Relaxed structures: Immm K2PtS2(001) on P3221 SiO2(10-11)

4 cells of K2PtS2(001) on 3 of SiO2(10-11), with [2-10] along [1-10-1]; the film is strained by +1.3% and −3.1% in the plane and +0.7% along its normal. The learned potential PET-MAD placed the film on the substrate, for up to three pairs of terminations. DFT then relaxed up to 6 Å on each side of the interface, with the rest of the substrate held and the rest of the film rigid, and the same atoms of each slab alone.

The interface (40 K, 108 O, 20 Pt, 40 S and 54 Si atoms), relaxed in r2SCAN+rVV10:
262
Lattice="-7.311 -6.8404 0 7.311 -6.8404 0 0 0 60.48" pbc="T T F"
O -0.618 -11.086 7.652
O -3.055 -4.245 7.652
O 1.819 -4.245 7.652
Si -1.241 -10.576 8.945
Si -3.678 -3.736 8.945
Si 1.196 -3.736 8.945
O -1.223 -8.845 9.144
O 3.651 -8.845 9.144
O 1.214 -2.004 9.144
O -2.802 -10.886 9.332
O 2.072 -10.886 9.332
O -0.365 -4.046 9.332
Si -1.845 -7.809 10.107
Si 3.029 -7.809 10.107
Si 0.592 -0.969 10.107
O -6.16 -6.359 10.203
O -1.286 -6.359 10.203
O 3.588 -6.359 10.203
O -0.416 -11.012 10.34
O -2.853 -4.172 10.34
O 2.021 -4.172 10.34
Si 1.095 -11.535 10.394
Si -1.342 -4.695 10.394
Si 3.532 -4.695 10.394
O -3.141 -8.167 10.949
O 1.733 -8.167 10.949
O -0.704 -1.326 10.949
O 1.631 -11.27 11.901
O -0.806 -4.429 11.901
O 4.068 -4.429 11.901
Si -3.751 -7.775 12.423
Si 1.123 -7.775 12.423
Si 5.997 -7.775 12.423
O -5.261 -8.377 12.518
O -0.387 -8.377 12.518
O 4.487 -8.377 12.518
O -3.767 -6.181 12.527
O 1.107 -6.181 12.527
O 5.981 -6.181 12.527
Si -4.716 -4.979 13.053
Si 0.158 -4.979 13.053
Si 5.032 -4.979 13.053
O -2.799 -8.429 13.539
O 2.075 -8.429 13.539
O -0.362 -1.588 13.539
O -1.33 -10.636 13.598
O -3.767 -3.795 13.598
O 1.107 -3.795 13.598
Si -1.305 -9.024 13.724
Si 3.569 -9.024 13.724
Si 1.132 -2.183 13.724
O -5.636 -5.576 14.234
O -0.762 -5.576 14.234
O 4.112 -5.576 14.234
O -0.762 -8.64 15.193
O 4.112 -8.64 15.193
O 1.675 -1.8 15.193
Si 1.132 -12.033 15.703
Si -1.305 -5.192 15.703
Si 3.569 -5.192 15.703
O 1.107 -10.421 15.829
O -1.33 -3.581 15.829
O 3.544 -3.581 15.829
O -0.345 -12.648 15.898
O -2.782 -5.807 15.898
O 2.092 -5.807 15.898
Si -4.701 -9.226 16.374
Si 0.173 -9.226 16.374
Si -2.264 -2.385 16.374
O -3.767 -8.031 16.919
O 1.107 -8.031 16.919
O 5.981 -8.031 16.919
O -5.219 -5.804 16.851
O -0.345 -5.804 16.851
O 4.529 -5.804 16.851
Si -3.742 -6.419 17.046
Si 1.132 -6.419 17.046
Si 6.006 -6.419 17.046
O -0.762 -9.812 17.556
O 4.112 -9.812 17.556
O 1.675 -2.971 17.556
O -0.762 -12.876 18.514
O -3.199 -6.035 18.514
O 1.675 -6.035 18.514
Si -1.305 -9.428 19.024
Si 3.569 -9.428 19.024
Si 1.132 -2.588 19.024
O -2.782 -10.043 19.219
O 2.092 -10.043 19.219
O -6.204 -7.816 19.151
O -1.33 -7.816 19.151
O 3.544 -7.816 19.151
O -0.345 -3.202 19.219
Si 0.173 -13.462 19.696
Si -2.264 -6.621 19.696
Si 2.61 -6.621 19.696
O 1.107 -12.267 20.241
O -0.345 -10.04 20.172
O -1.33 -5.426 20.241
O 3.544 -5.426 20.241
O -2.782 -3.2 20.172
O 2.092 -3.2 20.172
Si 1.132 -10.655 20.368
Si -1.305 -3.814 20.368
Si 3.569 -3.814 20.368
O -3.199 -7.207 20.878
O 1.675 -7.207 20.878
O 6.549 -7.207 20.878
O -3.199 -10.271 21.836
O 1.675 -10.271 21.836
O -0.762 -3.431 21.836
O 4.382 -7.376 22.34
Si -3.841 -6.803 22.287
Si 1.022 -6.802 22.28
Si 5.897 -6.794 22.28
O -5.358 -7.38 22.366
O -0.491 -7.383 22.362
O -3.793 -5.223 22.526
O 1.067 -5.226 22.545
O -1.394 -12.064 22.571
Si 2.599 -10.827 23.04
Si 0.14 -3.99 23.048
Si -2.321 -10.826 23.077
O -1.292 -9.637 23.449
O 3.615 -9.631 23.419
O 1.157 -2.802 23.453
Si -1.281 -8.057 23.611
Si 3.597 -8.051 23.587
O 1.945 -7.488 23.622
Si 1.16 -1.217 23.608
O -0.492 -0.64 23.626
O -2.93 -7.483 23.652
O 1.708 -11.241 24.301
O -0.804 -4.398 24.272
O 4.08 -4.375 24.34
O -5.348 -7.632 24.939
O -0.464 -7.634 24.934
O 4.398 -7.606 24.912
Si -3.769 -7.635 25.327
Si 1.12 -7.63 25.295
Si 5.98 -7.617 25.288
O 1.738 -9.028 25.723
O -0.748 -2.192 25.707
Si 1.392 -10.64 25.804
O -3.176 -9.036 25.779
Si -1.099 -3.799 25.779
Si 3.82 -3.813 25.88
O -0.167 -10.771 26.097
O -3.314 -6.392 26.135
O 1.577 -6.372 26.077
O 6.45 -6.386 26.097
O -2.644 -3.935 26.134
O 2.29 -3.959 26.295
O -0.168 -4.544 26.814
O 2.299 -11.376 26.877
O 4.792 -4.539 26.905
Si -0.951 -11.857 27.079
Si 1.359 -5.061 27.115
Si -3.456 -5.016 27.096
O -0.389 -12.084 28.484
O -3.009 -5.229 28.549
O 1.595 -5.386 28.592
K -0.993 -5.364 30.236
K -4.891 -5.304 30.383
K -1.138 -12.254 30.824
K 2.584 -5.421 30.826
S -2.951 -7.331 32.409
S -2.948 -3.486 32.435
S -2.947 -10.312 32.514
S 0.707 -10.317 32.491
Pt -4.775 -8.829 32.462
Pt -1.124 -8.824 32.469
Pt 2.534 -8.831 32.473
S -6.596 -7.34 32.464
S 0.7 -7.338 32.466
S 4.364 -7.349 32.515
S 0.703 -3.482 32.467
Pt -1.12 -1.992 32.467
K -4.763 -5.415 34.221
K -1.135 -5.414 34.202
K -1.112 -12.254 34.294
K 2.521 -5.41 34.291
K 4.361 -8.852 35.338
K -2.95 -8.812 35.333
K 0.704 -8.829 35.338
K 0.705 -1.993 35.332
Pt 0.705 -12.252 37.142
S -1.123 -10.742 37.142
S 2.533 -10.742 37.142
S -4.778 -6.922 37.14
S -1.123 -6.922 37.14
S 2.533 -6.922 37.14
S 6.188 -6.922 37.14
Pt -2.95 -5.412 37.142
Pt 0.705 -5.412 37.142
Pt 4.361 -5.412 37.142
S -1.123 -3.902 37.142
S 2.533 -3.902 37.142
K -2.95 -8.832 38.949
K 0.705 -8.832 38.949
K 4.361 -8.832 38.949
K 0.705 -1.992 38.949
K -1.122 -12.252 40.018
K -4.778 -5.412 40.018
K -1.122 -5.412 40.018
K 2.533 -5.412 40.018
S -2.95 -10.342 41.824
S 0.705 -10.342 41.824
Pt -4.778 -8.832 41.825
Pt -1.123 -8.832 41.825
Pt 2.533 -8.832 41.825
S -6.606 -7.322 41.826
S -2.95 -7.322 41.826
S 0.705 -7.322 41.826
S 4.361 -7.322 41.826
S -2.95 -3.502 41.824
S 0.705 -3.502 41.824
Pt -1.123 -1.992 41.825
K -1.122 -12.252 43.633
K -4.778 -5.412 43.633
K -1.123 -5.412 43.633
K 2.533 -5.412 43.633
K -2.95 -8.832 44.702
K 0.705 -8.832 44.702
K 4.361 -8.832 44.702
K 0.705 -1.992 44.702
Pt 0.705 -12.252 46.509
S -1.123 -10.742 46.51
S 2.533 -10.742 46.51
S -4.778 -6.922 46.508
S -1.123 -6.922 46.508
S 2.533 -6.922 46.508
S 6.188 -6.922 46.508
Pt -2.95 -5.412 46.509
Pt 0.705 -5.412 46.509
Pt 4.361 -5.412 46.509
S -1.123 -3.902 46.51
S 2.533 -3.902 46.51
K -2.949 -8.832 48.339
K 0.707 -8.832 48.339
K 4.362 -8.832 48.339
K 0.707 -1.991 48.339
K -1.129 -12.252 49.341
K -4.784 -5.411 49.341
K -1.129 -5.411 49.341
K 2.527 -5.411 49.341
S -2.954 -10.337 51.225
S 0.701 -10.336 51.225
Pt -4.783 -8.83 51.23
Pt -1.127 -8.83 51.23
Pt 2.529 -8.83 51.23
S -6.61 -7.324 51.225
S -2.955 -7.324 51.225
S 0.701 -7.324 51.225
S 4.356 -7.324 51.225
S -2.954 -3.496 51.225
S 0.701 -3.496 51.225
Pt -1.127 -1.989 51.23
K -1.121 -12.247 52.796
K -4.777 -5.407 52.796
K -1.121 -5.407 52.796
K 2.534 -5.407 52.796

The strained slab of Immm K2PtS2(001) alone (40 K, 20 Pt and 40 S atoms), relaxed in r2SCAN+rVV10:
100
Lattice="-7.311 -6.8404 0 7.311 -6.8404 0 0 0 35.84" pbc="T T F"
K -1.13 -12.254 6.969
K -4.786 -5.413 6.969
K -1.13 -5.414 6.968
K 2.525 -5.412 6.969
S -2.958 -10.34 8.518
S 0.698 -10.34 8.518
Pt -4.786 -8.834 8.502
Pt -1.13 -8.834 8.502
Pt 2.525 -8.834 8.502
S -6.613 -7.327 8.519
S -2.958 -7.328 8.519
S 0.698 -7.327 8.518
S 4.353 -7.328 8.518
S -2.958 -3.499 8.518
S 0.698 -3.5 8.519
Pt -1.129 -1.993 8.502
K -1.13 -12.256 10.395
K -4.785 -5.413 10.395
K -1.131 -5.412 10.395
K 2.526 -5.415 10.395
K -2.952 -8.835 11.386
K 0.701 -8.835 11.385
K 4.357 -8.835 11.385
K 0.702 -1.994 11.386
Pt 0.703 -12.256 13.23
S -1.125 -10.745 13.231
S 2.53 -10.745 13.231
S -4.781 -6.926 13.229
S -1.125 -6.926 13.229
S 2.53 -6.926 13.229
S 6.186 -6.926 13.229
Pt -2.953 -5.415 13.23
Pt 0.703 -5.415 13.23
Pt 4.358 -5.415 13.23
S -1.125 -3.905 13.231
S 2.53 -3.905 13.231
K -2.953 -8.835 15.038
K 0.703 -8.835 15.038
K 4.358 -8.835 15.038
K 0.703 -1.995 15.038
K -1.125 -12.256 16.107
K -4.781 -5.416 16.107
K -1.125 -5.415 16.107
K 2.53 -5.415 16.107
S -2.953 -10.346 17.913
S 0.702 -10.346 17.913
Pt -4.781 -8.835 17.914
Pt -1.125 -8.835 17.914
Pt 2.53 -8.835 17.914
S -6.609 -7.325 17.915
S -2.953 -7.325 17.915
S 0.702 -7.325 17.915
S 4.358 -7.325 17.915
S -2.953 -3.505 17.913
S 0.702 -3.505 17.913
Pt -1.125 -1.995 17.914
K -1.125 -12.256 19.721
K -4.781 -5.415 19.721
K -1.125 -5.415 19.721
K 2.53 -5.415 19.721
K -2.953 -8.836 20.791
K 0.703 -8.836 20.791
K 4.358 -8.836 20.791
K 0.703 -1.995 20.791
Pt 0.703 -12.256 22.598
S -1.125 -10.745 22.599
S 2.53 -10.745 22.599
S -4.781 -6.926 22.597
S -1.125 -6.926 22.597
S 2.53 -6.926 22.597
S 6.186 -6.926 22.597
Pt -2.953 -5.415 22.598
Pt 0.703 -5.415 22.598
Pt 4.358 -5.415 22.598
S -1.125 -3.905 22.599
S 2.53 -3.905 22.599
K -2.952 -8.835 24.427
K 0.704 -8.835 24.427
K 4.36 -8.835 24.427
K 0.704 -1.995 24.427
K -1.131 -12.255 25.43
K -4.787 -5.415 25.43
K -1.131 -5.415 25.43
K 2.524 -5.415 25.43
S -2.957 -10.34 27.314
S 0.699 -10.34 27.314
Pt -4.785 -8.833 27.319
Pt -1.13 -8.833 27.319
Pt 2.526 -8.833 27.319
S -6.613 -7.327 27.314
S -2.957 -7.327 27.314
S 0.698 -7.327 27.314
S 4.354 -7.327 27.314
S -2.957 -3.5 27.314
S 0.699 -3.5 27.314
Pt -1.13 -1.993 27.319
K -1.124 -12.251 28.885
K -4.78 -5.41 28.885
K -1.124 -5.41 28.885
K 2.531 -5.41 28.885

The interface (40 K, 108 O, 20 Pt, 40 S and 54 Si atoms), relaxed in r2SCAN+rVV10:
262
Lattice="-7.311 -6.8404 0 7.311 -6.8404 0 0 0 57.6" pbc="T T F"
O -4.094 -6.699 7.235
O 0.78 -6.699 7.235
O 5.654 -6.699 7.235
O -1.694 -8.196 7.381
O 3.18 -8.196 7.381
O 0.743 -1.355 7.381
Si -2.732 -6.988 7.845
Si 2.142 -6.988 7.845
Si 7.016 -6.988 7.845
O -3.172 -10.365 7.967
O 1.702 -10.365 7.967
O -0.735 -3.524 7.967
Si -1.994 -9.377 8.424
Si 2.88 -9.377 8.424
Si 0.443 -2.537 8.424
O 0.51 -12.634 8.579
O -1.927 -5.794 8.579
O 2.947 -5.794 8.579
Si 0.67 -11.102 8.972
O -0.741 -10.239 8.989
Si -1.767 -4.262 8.972
Si 3.107 -4.262 8.972
O -3.178 -3.399 8.989
O 1.696 -3.399 8.989
O -2.891 -8.199 9.423
O 1.983 -8.199 9.423
O -0.454 -1.358 9.423
O 1.455 -11.072 10.421
O -0.982 -4.232 10.421
O 3.892 -4.232 10.421
Si -3.702 -7.757 10.814
Si 1.172 -7.757 10.814
Si 6.046 -7.757 10.814
O -3.898 -6.143 10.792
O 0.976 -6.143 10.792
O 5.85 -6.143 10.792
O -5.158 -8.42 11.015
O -0.284 -8.42 11.015
O 4.59 -8.42 11.015
Si -4.792 -4.936 11.431
Si 0.082 -4.936 11.431
Si 4.956 -4.936 11.431
O -1.33 -10.636 12.01
O -2.744 -8.309 11.989
O 2.13 -8.309 11.989
O -3.767 -3.795 12.01
O 1.107 -3.795 12.01
O -0.307 -1.468 11.989
Si -1.305 -9.024 12.137
Si 3.569 -9.024 12.137
Si 1.132 -2.183 12.137
O -5.636 -5.576 12.647
O -0.762 -5.576 12.647
O 4.112 -5.576 12.647
O -0.762 -8.64 13.605
O 4.112 -8.64 13.605
O 1.675 -1.8 13.605
Si 1.132 -12.033 14.115
Si -1.305 -5.192 14.115
Si 3.569 -5.192 14.115
O 1.107 -10.421 14.242
O -1.33 -3.581 14.242
O 3.544 -3.581 14.242
O -0.345 -12.648 14.31
O -2.782 -5.807 14.31
O 2.092 -5.807 14.31
Si -4.701 -9.226 14.787
Si 0.173 -9.226 14.787
Si -2.264 -2.385 14.787
O -3.767 -8.031 15.332
O 1.107 -8.031 15.332
O 5.981 -8.031 15.332
O -5.219 -5.804 15.264
O -0.345 -5.804 15.264
O 4.529 -5.804 15.264
Si -3.742 -6.419 15.459
Si 1.132 -6.419 15.459
Si 6.006 -6.419 15.459
O -0.762 -9.812 15.969
O 4.112 -9.812 15.969
O 1.675 -2.971 15.969
O -0.762 -12.876 16.927
O -3.199 -6.035 16.927
O 1.675 -6.035 16.927
Si -1.305 -9.428 17.437
Si 3.569 -9.428 17.437
Si 1.132 -2.588 17.437
O -2.782 -10.043 17.632
O 2.092 -10.043 17.632
O -6.204 -7.816 17.564
O -1.33 -7.816 17.564
O 3.544 -7.816 17.564
O -0.345 -3.202 17.632
Si 0.173 -13.462 18.108
Si -2.264 -6.621 18.108
Si 2.61 -6.621 18.108
O -0.345 -10.04 18.585
O -2.782 -3.2 18.585
O 2.092 -3.2 18.585
O 1.107 -12.267 18.654
O -1.33 -5.426 18.654
O 3.544 -5.426 18.654
Si 1.132 -10.655 18.78
Si -1.305 -3.814 18.78
Si 3.569 -3.814 18.78
O -3.199 -7.207 19.29
O 1.675 -7.207 19.29
O 6.549 -7.207 19.29
O -3.199 -10.271 20.248
O 1.675 -10.271 20.248
O -0.762 -3.431 20.248
Si -3.731 -6.942 20.786
Si 1.14 -6.942 20.782
Si 6.007 -6.948 20.782
O 4.645 -7.816 20.936
O -5.095 -7.799 20.984
O -0.223 -7.802 20.956
O -3.985 -5.361 21.013
O 0.884 -5.363 21.023
O 5.728 -5.375 21.044
Si -2.504 -10.974 21.53
Si 2.386 -10.982 21.518
Si -0.053 -4.139 21.518
O -2.649 -7.459 21.883
O 2.222 -7.461 21.875
O -0.225 -0.628 21.879
Si -1.257 -8.231 22.113
Si 3.613 -8.232 22.099
Si 1.169 -1.392 22.13
O -1.549 -9.825 22.203
O 3.325 -9.827 22.203
O 0.881 -2.989 22.212
O 1.248 -11.607 22.494
O -1.198 -4.752 22.491
O 3.649 -4.708 22.515
O -0.512 -7.772 23.549
O 4.367 -7.757 23.527
O -5.433 -7.777 23.585
O -3.293 -5.641 23.942
O -0.845 -12.505 23.965
Si 0.553 -11.632 23.976
O 1.583 -5.705 23.968
Si -1.893 -4.779 23.97
Si 2.951 -4.785 23.993
O 0.409 -10.116 24.43
Si -4.515 -6.51 24.539
Si 5.22 -6.508 24.541
O -2.017 -3.266 24.452
O 2.72 -3.299 24.5
Si 0.335 -6.54 24.558
O -0.858 -5.548 24.943
O 4.019 -5.535 24.946
Si 4.44 -8.877 25.046
O -5.719 -5.543 24.958
Si -0.425 -8.909 25.083
Si 2.013 -2.012 25.152
O -4.195 -7.676 25.595
O 0.582 -7.701 25.645
O 5.475 -7.69 25.603
O 3.082 -9.111 25.691
O -1.767 -9.162 25.755
O 0.768 -2.147 26.023
K 2.411 -8.42 28.151
K -1.036 -1.662 28.159
K -1.325 -8.401 28.296
K -4.904 -8.399 28.367
Pt -1.229 -11.813 29.927
S 0.594 -10.305 29.935
S -6.71 -6.46 29.948
S 0.594 -6.484 29.931
S 4.272 -6.489 29.878
Pt -4.883 -4.958 29.932
Pt 2.432 -4.998 29.944
S -3.046 -3.462 29.933
S -3.065 -10.33 29.994
S -3.062 -6.456 29.96
Pt -1.225 -4.973 29.96
S 0.615 -3.495 30.041
K -4.883 -8.379 31.813
K -1.223 -8.387 31.789
K 2.435 -8.382 31.755
K -1.236 -1.54 31.767
K 0.599 -11.801 32.814
K -3.056 -4.955 32.819
K 0.601 -4.985 32.838
K 4.256 -4.985 32.815
S -1.227 -9.899 34.642
S 2.428 -9.899 34.642
Pt -3.055 -8.389 34.644
Pt 0.601 -8.389 34.644
Pt 4.256 -8.389 34.644
S -4.883 -6.878 34.644
S -1.227 -6.878 34.644
S 2.428 -6.878 34.644
S 6.084 -6.878 34.644
S -1.227 -3.058 34.642
S 2.428 -3.058 34.642
Pt 0.601 -1.548 34.644
K 0.601 -11.809 36.451
K -3.055 -4.968 36.451
K 0.601 -4.968 36.451
K 4.256 -4.968 36.451
K -4.883 -8.389 37.52
K -1.227 -8.389 37.52
K 2.428 -8.389 37.52
K -1.227 -1.548 37.52
Pt -1.227 -11.809 39.327
S -3.055 -10.299 39.328
S 0.6 -10.299 39.328
S -6.711 -6.479 39.326
S -3.055 -6.479 39.326
S 0.6 -6.479 39.326
S 4.256 -6.479 39.326
Pt -4.883 -4.968 39.327
Pt -1.227 -4.968 39.327
Pt 2.428 -4.968 39.327
S -3.055 -3.458 39.328
S 0.601 -3.458 39.328
K -4.883 -8.388 41.135
K -1.227 -8.388 41.135
K 2.428 -8.388 41.135
K -1.227 -1.548 41.135
K 0.601 -11.809 42.204
K -3.055 -4.969 42.204
K 0.601 -4.969 42.204
K 4.256 -4.969 42.204
S -1.227 -9.899 44.01
S 2.428 -9.899 44.01
Pt -3.055 -8.389 44.011
Pt 0.601 -8.389 44.011
Pt 4.256 -8.389 44.011
S -4.883 -6.878 44.012
S -1.227 -6.878 44.012
S 2.428 -6.878 44.012
S 6.084 -6.878 44.012
S -1.227 -3.058 44.01
S 2.428 -3.058 44.01
Pt 0.601 -1.548 44.011
K 0.602 -11.808 45.841
K -3.053 -4.968 45.841
K 0.602 -4.968 45.841
K 4.258 -4.968 45.841
K -4.889 -8.388 46.843
K -1.233 -8.388 46.843
K 2.422 -8.388 46.843
K -1.233 -1.548 46.843
Pt -1.232 -11.806 48.732
S -3.059 -10.3 48.727
S 0.596 -10.3 48.727
S -6.714 -6.473 48.727
S -3.059 -6.473 48.727
S 0.597 -6.473 48.727
S 4.252 -6.473 48.727
Pt -4.887 -4.966 48.732
Pt -1.232 -4.966 48.732
Pt 2.424 -4.966 48.732
S -3.059 -3.46 48.727
S 0.596 -3.46 48.727
K -4.882 -8.384 50.298
K -1.226 -8.384 50.298
K 2.429 -8.384 50.298
K -1.226 -1.543 50.298
